Relaxed surfaces of ZnBe31O32 (P3m1)

Miller indices refer to the conventional cell with roughly a = 5.4 Å, c = 17.6 Å. A slab's termination, or an adsorbate's site, needn't be the most stable one. Unless it was free, the lattice is the bulk crystal's, which may come from another functional.

A (10-10) slab (93 Be, 96 O and 3 Zn atoms), relaxed in r2SCAN with the first 64 atoms held:
192
Lattice="5.4172 0 0 0 17.6198 0 0 0 26.4616" pbc="T T F"
Zn 2.709 0.08 11.67
O 0 1.673 11.677
O 2.709 1.944 11.67
Be 2.709 4.44 11.67
Be 0 4.461 11.668
O 0 6.107 11.666
O 2.709 6.096 11.67
Be 0 8.816 11.671
Be 2.709 8.815 11.67
O 0 10.464 11.671
O 2.709 10.464 11.67
Be 0 13.171 11.666
Be 2.709 13.189 11.67
O 0 14.814 11.661
O 2.709 14.855 11.67
Be 0 17.581 11.691
Be 1.333 2.293 12.465
Be 4.084 2.293 12.465
O 1.337 3.936 12.462
O 4.08 3.936 12.462
Be 1.356 6.634 12.451
Be 4.061 6.634 12.451
O 1.355 8.283 12.452
O 4.062 8.283 12.452
Be 1.355 10.997 12.451
Be 4.062 10.997 12.451
O 1.356 12.647 12.451
O 4.061 12.647 12.451
Be 1.334 15.35 12.464
Be 4.083 15.35 12.464
O 1.231 16.979 12.523
O 4.186 16.979 12.523
O 1.348 1.673 14.012
O 4.069 1.673 14.012
Be 1.357 4.461 14.017
Be 4.061 4.461 14.017
O 1.358 6.107 14.018
O 4.059 6.107 14.018
Be 1.353 8.816 14.015
Be 4.064 8.816 14.015
O 1.353 10.464 14.015
O 4.064 10.464 14.015
Be 1.358 13.171 14.018
Be 4.059 13.171 14.018
O 1.362 14.814 14.02
O 4.055 14.814 14.02
Be 1.336 17.581 14.005
Be 4.081 17.581 14.005
O 0 16.979 14.655
Be 2.709 2.212 14.798
Be 0 2.293 14.773
O 0 3.936 14.778
O 2.709 3.891 14.798
Be 0 6.634 14.799
Be 2.709 6.642 14.798
O 0 8.283 14.798
O 2.709 8.288 14.798
Be 0 10.997 14.799
Be 2.709 10.991 14.798
O 0 12.647 14.8
O 2.709 12.635 14.798
Be 0 15.35 14.775
Be 2.709 15.369 14.798
O 2.709 17.059 14.798
Zn 0 0.137 6.719
O 0 1.954 6.895
O 2.709 1.642 7.045
O 0 14.831 7.034
O 2.709 14.779 7.031
O 0 6.058 7.06
O 2.709 6.09 7.057
O 0 10.439 7.056
O 2.709 10.442 7.06
Be 2.709 0.147 7.29
Be 0 4.568 7.267
Be 2.709 4.615 7.292
Be 0 8.959 7.275
Be 2.709 8.958 7.276
Be 0 13.342 7.268
Be 2.709 13.306 7.269
Be 1.362 2.268 7.65
Be 4.055 2.268 7.65
Be 1.35 6.621 7.681
Be 4.068 6.621 7.681
O 1.352 8.285 7.747
O 4.065 8.285 7.747
Be 1.351 10.988 7.68
Be 4.066 10.988 7.68
O 1.348 12.652 7.743
O 4.07 12.652 7.743
Be 1.373 15.359 7.662
Be 4.044 15.359 7.662
O 1.427 17.011 7.7
O 3.99 17.011 7.7
O 1.372 3.928 7.764
O 4.045 3.928 7.764
O 1.348 1.664 9.315
O 4.069 1.664 9.315
O 1.347 14.828 9.337
O 4.07 14.828 9.337
Be 1.333 17.609 9.286
Be 4.084 17.609 9.286
Be 1.35 4.466 9.38
Be 4.067 4.466 9.38
O 1.351 6.097 9.356
O 4.066 6.097 9.356
Be 1.355 8.832 9.381
Be 4.062 8.832 9.381
O 1.355 10.462 9.353
O 4.062 10.462 9.353
Be 1.351 13.2 9.377
Be 4.066 13.2 9.377
O 2.709 17.01 9.896
Be 0 2.194 10.088
Be 2.709 2.265 10.055
O 0 3.886 10.109
O 2.709 3.924 10.087
Be 0 6.626 10.101
Be 2.709 6.618 10.102
O 0 8.286 10.108
O 2.709 8.281 10.108
Be 0 10.985 10.101
Be 2.709 10.989 10.102
O 0 12.643 10.104
O 2.709 12.654 10.106
Be 0 15.371 10.09
Be 2.709 15.368 10.057
O 0 17.061 10.086
Zn 0 0.024 16.418
O 2.709 1.667 16.374
O 0 1.907 16.361
Be 0 4.425 16.371
Be 2.709 4.443 16.365
O 0 6.091 16.364
O 2.709 6.1 16.358
Be 0 8.801 16.369
Be 2.709 8.802 16.37
O 0 10.465 16.363
O 2.709 10.465 16.365
Be 0 13.183 16.377
Be 2.709 13.165 16.369
O 2.709 14.818 16.365
O 0 14.87 16.386
Be 2.709 17.57 16.425
Be 1.376 2.299 17.104
Be 4.041 2.299 17.104
O 1.372 3.921 17.125
O 4.045 3.921 17.125
Be 1.354 6.64 17.093
Be 4.063 6.64 17.093
O 1.354 8.272 17.116
O 4.063 8.272 17.116
Be 1.353 11.019 17.093
Be 4.064 11.019 17.093
O 1.352 12.653 17.125
O 4.065 12.653 17.125
Be 1.384 15.367 17.142
Be 4.033 15.367 17.142
O 1.503 16.975 17.279
O 3.914 16.975 17.279
O 1.358 1.66 18.737
O 4.059 1.66 18.737
O 1.355 6.081 18.735
O 4.062 6.081 18.735
O 1.354 10.462 18.724
O 4.064 10.462 18.724
Be 1.358 4.409 18.796
Be 4.059 4.409 18.796
Be 1.354 8.797 18.789
Be 4.063 8.797 18.789
Be 1.356 13.177 18.824
Be 4.062 13.177 18.824
O 1.36 14.844 18.781
O 4.057 14.844 18.781
Be 1.387 17.575 18.889
Be 4.03 17.575 18.889
Be 0 2.346 19.196
Be 2.709 2.35 19.214
Be 0 6.762 19.201
Be 2.709 6.763 19.202
Be 0 11.137 19.199
Be 2.709 11.134 19.198
Be 0 15.539 19.232
Be 2.709 15.549 19.272
O 0 3.836 19.392
O 2.709 3.839 19.412
O 0 8.245 19.407
O 2.709 8.247 19.407
O 0 12.617 19.425
O 2.709 12.614 19.426
O 0 17.03 19.448
O 2.709 17.028 19.587

A (10-10) slab (93 Be, 96 O and 3 Zn atoms), relaxed in r2SCAN with the first 64 atoms held:
192
Lattice="5.4172 0 0 0 17.6198 0 0 0 26.5324" pbc="T T F"
O 1.348 1.673 11.669
O 4.069 1.673 11.669
Be 1.357 4.461 11.673
Be 4.061 4.461 11.673
O 1.358 6.107 11.674
O 4.059 6.107 11.674
Be 1.353 8.816 11.672
Be 4.064 8.816 11.672
O 1.353 10.464 11.671
O 4.064 10.464 11.671
Be 1.358 13.171 11.674
Be 4.059 13.171 11.674
O 1.362 14.814 11.676
O 4.055 14.814 11.676
Be 1.336 17.581 11.661
Be 4.081 17.581 11.661
O 0 16.979 12.311
Be 0 2.293 12.429
O 0 3.936 12.434
Be 0 15.35 12.431
Be 2.709 2.212 12.454
O 2.709 3.891 12.454
Be 0 6.634 12.455
Be 2.709 6.642 12.454
O 0 8.283 12.454
O 2.709 8.288 12.454
Be 0 10.997 12.455
Be 2.709 10.991 12.454
O 0 12.647 12.456
O 2.709 12.635 12.454
Be 2.709 15.369 12.454
O 2.709 17.059 12.454
Zn 0 0.08 14.018
O 2.709 1.673 14.025
O 0 1.944 14.018
Be 0 4.44 14.018
Be 2.709 4.461 14.015
O 0 6.096 14.018
O 2.709 6.107 14.013
Be 0 8.815 14.018
Be 2.709 8.816 14.019
O 0 10.464 14.018
O 2.709 10.464 14.019
Be 0 13.189 14.018
Be 2.709 13.171 14.013
O 2.709 14.814 14.009
O 0 14.855 14.018
Be 2.709 17.581 14.039
Be 1.376 2.293 14.812
Be 4.041 2.293 14.812
O 1.372 3.936 14.81
O 4.045 3.936 14.81
Be 1.353 6.634 14.799
Be 4.064 6.634 14.799
O 1.354 8.283 14.799
O 4.063 8.283 14.799
Be 1.353 10.997 14.799
Be 4.064 10.997 14.799
O 1.352 12.647 14.798
O 4.065 12.647 14.798
Be 1.374 15.35 14.811
Be 4.043 15.35 14.811
O 1.478 16.979 14.871
O 3.939 16.979 14.871
O 1.337 14.769 6.985
O 4.08 14.769 6.985
Be 1.327 0.142 7.083
Be 4.09 0.142 7.083
O 1.353 1.647 7.061
O 4.064 1.647 7.061
O 1.35 6.066 7.061
O 4.067 6.066 7.061
O 1.356 10.432 7.063
O 4.061 10.432 7.063
Be 1.348 4.582 7.266
Be 4.07 4.582 7.266
Be 1.356 8.95 7.277
Be 4.062 8.95 7.277
Be 1.349 13.298 7.264
Be 4.068 13.298 7.264
O 2.709 17.004 7.269
Be 2.709 15.364 7.435
Be 0 15.355 7.618
O 0 17.059 7.64
Be 0 2.199 7.701
Be 2.709 2.253 7.661
O 0 3.887 7.746
O 2.709 3.913 7.706
Be 0 6.617 7.683
Be 2.709 6.608 7.681
O 0 8.279 7.75
O 2.709 8.274 7.75
Be 0 10.974 7.686
Be 2.709 10.981 7.688
O 0 12.632 7.747
O 2.709 12.648 7.746
Zn 2.709 17.614 9.154
O 2.709 1.886 9.328
O 0 14.819 9.311
O 2.709 14.874 9.327
O 0 1.661 9.352
Be 2.709 4.441 9.379
Be 0 4.466 9.383
O 0 6.093 9.354
O 2.709 6.08 9.353
Be 0 8.828 9.384
Be 2.709 8.828 9.382
O 0 10.459 9.358
O 2.709 10.458 9.356
Be 0 13.195 9.372
Be 2.709 13.232 9.372
Be 0 17.618 9.373
Be 1.344 2.25 10.108
Be 4.073 2.25 10.108
O 1.342 3.917 10.116
O 4.076 3.917 10.116
Be 1.356 6.616 10.101
Be 4.061 6.616 10.101
O 1.355 8.277 10.109
O 4.062 8.277 10.109
Be 1.357 10.991 10.102
Be 4.061 10.991 10.102
O 1.358 12.654 10.103
O 4.06 12.654 10.103
Be 1.338 15.35 10.092
Be 4.079 15.35 10.092
O 1.247 16.995 10.137
O 4.17 16.995 10.137
O 1.357 1.664 16.373
O 4.06 1.664 16.373
Be 1.355 4.435 16.375
Be 4.062 4.435 16.375
O 1.352 6.097 16.363
O 4.066 6.097 16.363
Be 1.355 8.805 16.366
Be 4.062 8.805 16.366
O 1.356 10.461 16.359
O 4.061 10.461 16.359
Be 1.353 13.169 16.37
Be 4.064 13.169 16.37
O 1.353 14.825 16.375
O 4.064 14.825 16.375
Be 1.376 17.56 16.411
Be 4.042 17.56 16.411
Be 0 2.212 17.095
Be 2.709 2.269 17.094
O 0 3.87 17.121
O 2.709 3.907 17.112
Be 0 6.658 17.084
Be 2.709 6.65 17.086
O 0 8.284 17.112
O 2.709 8.278 17.113
Be 0 11.006 17.085
Be 2.709 11.013 17.087
O 0 12.628 17.111
O 2.709 12.642 17.116
Be 0 15.389 17.111
Be 2.709 15.382 17.107
O 2.709 17.009 17.119
O 0 17.046 17.18
O 2.709 1.897 18.748
O 0 6.123 18.705
O 2.709 6.114 18.714
O 0 10.465 18.72
O 2.709 10.464 18.718
O 0 14.784 18.699
O 2.709 14.836 18.747
O 0 1.672 18.817
Be 0 4.479 18.786
Be 2.709 4.457 18.793
Be 0 8.808 18.789
Be 2.709 8.807 18.788
Be 0 13.143 18.768
Be 2.709 13.163 18.787
Zn 2.709 0.028 19.023
Be 0 17.517 18.992
Be 1.323 2.473 19.219
Be 4.094 2.473 19.219
Be 1.355 6.786 19.19
Be 4.062 6.786 19.19
Be 1.356 11.134 19.196
Be 4.062 11.134 19.196
Be 1.324 15.428 19.273
Be 4.093 15.428 19.273
O 1.339 3.949 19.426
O 4.079 3.949 19.426
O 1.355 8.264 19.411
O 4.063 8.264 19.411
O 1.355 12.614 19.409
O 4.062 12.614 19.409
O 1.206 16.853 19.702
O 4.211 16.853 19.702
